Relaxed structures: Fm-3m SrO(100) on R-3m RbDyO2(10-14)

2 cells of SrO(100) on 1 of RbDyO2(10-14), with [011] along [1-210]; the film is strained by +4.5% and −4.8% in the plane and +0.0% along its normal. The learned potential PET-MAD placed the film on the substrate, for up to three pairs of terminations. DFT then relaxed up to 6 Å on each side of the interface, with the rest of the substrate held and the rest of the film rigid, and the same atoms of each slab alone.

The interface (8 Dy, 30 O, 8 Rb and 14 Sr atoms), relaxed in r2SCAN+rVV10:
60
Lattice="3.4664 0 0 0 7.6131 0 0 0 50.4" pbc="T T F"
Rb 1.742 4.134 7.09
O 3.462 6.509 7.378
Dy 1.731 0.283 7.638
O 3.464 1.851 7.746
O 1.732 0.466 9.814
Dy 3.465 2.004 10.022
Rb 0.003 5.701 10.027
O 1.732 3.46 10.307
O 0 2.028 12.36
Dy 1.733 3.528 12.61
Rb 1.733 7.334 12.61
O 0 5.027 12.859
O 1.733 3.607 14.914
Rb 0 1.3 15.163
Dy 0 5.106 15.163
O 1.733 6.606 15.413
O 0 5.185 17.467
Rb 1.733 2.878 17.717
Dy 1.733 6.685 17.717
O 0 0.571 17.966
O 1.733 6.763 20.021
Dy 0 0.65 20.27
Rb 0 4.456 20.27
O 1.733 2.149 20.52
O 0 0.724 22.553
Dy 1.734 2.213 22.835
Rb 1.731 5.997 22.787
O 0 3.684 23.084
O 1.735 2.275 25.209
Rb 0.004 7.591 25.251
Dy 0.001 3.834 25.386
O 1.735 5.276 25.484
O 0.001 3.732 27.759
Sr 1.735 1.839 27.86
Sr 1.735 5.71 27.902
O 0.001 7.592 28.004
O 1.735 1.889 30.437
Sr 0.002 3.763 30.443
O 1.735 5.644 30.457
Sr 0.002 7.581 30.468
Sr 1.735 1.864 33.016
O 0.002 3.767 33.016
Sr 1.735 5.67 33.016
O 0.002 7.574 33.016
O 1.735 1.864 35.589
Sr 0.002 3.767 35.589
O 1.735 5.67 35.589
Sr 0.002 7.574 35.589
Sr 1.735 1.864 38.163
O 0.002 3.767 38.163
Sr 1.735 5.67 38.163
O 0.002 7.574 38.163
O 1.734 1.863 40.738
Sr 0.004 3.768 40.737
O 1.734 5.67 40.738
Sr 0.004 7.575 40.737
O 3.466 3.761 43.209
O 3.466 7.568 43.209
Sr 1.734 1.863 43.28
Sr 1.734 5.67 43.28

The strained slab of Fm-3m SrO(100) alone (14 O and 14 Sr atoms), relaxed in r2SCAN+rVV10:
28
Lattice="3.4664 0 0 0 7.6131 0 0 0 28.8" pbc="T T F"
Sr 1.739 1.865 6.723
Sr 1.739 5.672 6.723
O 0.005 3.767 6.782
O 0.005 7.573 6.782
O 1.739 1.865 9.236
O 1.739 5.672 9.236
Sr 0.006 3.768 9.262
Sr 0.006 7.575 9.262
Sr 1.74 1.866 11.826
O 0.007 3.769 11.826
Sr 1.74 5.672 11.826
O 0.007 7.575 11.826
O 1.74 1.866 14.4
Sr 0.007 3.769 14.4
O 1.74 5.672 14.4
Sr 0.007 7.575 14.4
Sr 1.74 1.866 16.974
O 0.007 3.769 16.974
Sr 1.74 5.672 16.974
O 0.007 7.575 16.974
O 1.738 1.865 19.549
Sr 0.008 3.77 19.548
O 1.738 5.671 19.549
Sr 0.008 7.576 19.548
O 0.004 3.763 22.02
O 0.004 7.57 22.02
Sr 1.739 1.865 22.091
Sr 1.739 5.671 22.091
